Relaxed surfaces of Cu2GeS3 (Cc)

Miller indices refer to the conventional cell with roughly a = 6.4 Å, b = 11.2 Å, c = 6.4 Å, beta = 109.1°. A slab's termination, or an adsorbate's site, needn't be the most stable one. Unless it was free, the lattice is the bulk crystal's, which may come from another functional.

A (010) slab with H added as an adsorbate (Cu8Ge4HS12), relaxed in RPBE with the first 16 atoms held:
25
Lattice="6.5712 0 0 -2.1707 6.25 0 0 0 23.7003" pbc="T T F"
S 3.267 2.269 5.619
S -1.085 5.45 5.676
Cu 5.136 3.312 6.343
Ge 2.945 0.201 6.371
Cu 2.279 2.977 7.602
Cu -2.138 6.216 7.595
S 2.23 5.371 7.677
S 0.032 2.291 7.798
S 3.293 2.313 9.644
Ge 5.461 2.945 9.636
S -1.035 5.351 9.623
Cu 1.191 6.223 9.595
S 0.05 2.226 11.577
Cu 2.276 3.098 11.605
S 2.208 5.438 11.557
Ge 4.376 6.07 11.564
S -1.023 5.414 13.429
S 3.279 2.315 13.505
Cu 1.165 6.228 13.605
Cu 5.424 3.133 13.748
Cu 6.275 0.206 14.891
Ge 2.18 3.138 15.369
S 0.044 2.367 15.522
S 2.174 5.408 15.493
H 2.975 2.589 16.579

A (010) slab with H added as an adsorbate (Cu8Ge4HS12), relaxed in RPBE with the first 16 atoms held:
25
Lattice="6.5712 0 0 -2.1707 6.25 0 0 0 23.7003" pbc="T T F"
S 3.267 2.269 5.619
S -1.085 5.45 5.676
Cu 5.136 3.312 6.343
Ge 2.945 0.201 6.371
Cu 2.279 2.977 7.602
Cu -2.138 6.216 7.595
S 2.23 5.371 7.677
S 0.032 2.291 7.798
S 3.293 2.313 9.644
Ge 5.461 2.945 9.636
S -1.035 5.351 9.623
Cu 1.191 6.223 9.595
S 0.05 2.226 11.577
Cu 2.276 3.098 11.605
S 2.208 5.438 11.557
Ge 4.376 6.07 11.564
S 3.27 2.174 13.53
S -1.095 5.507 13.498
Cu 1.322 6.086 13.832
Cu 5.139 3.324 14.05
Ge 1.613 3.571 14.316
Cu 6.263 0.359 14.906
S 0.055 2.514 15.541
S 2.209 6.062 16.009
H 4.044 1.045 16.474
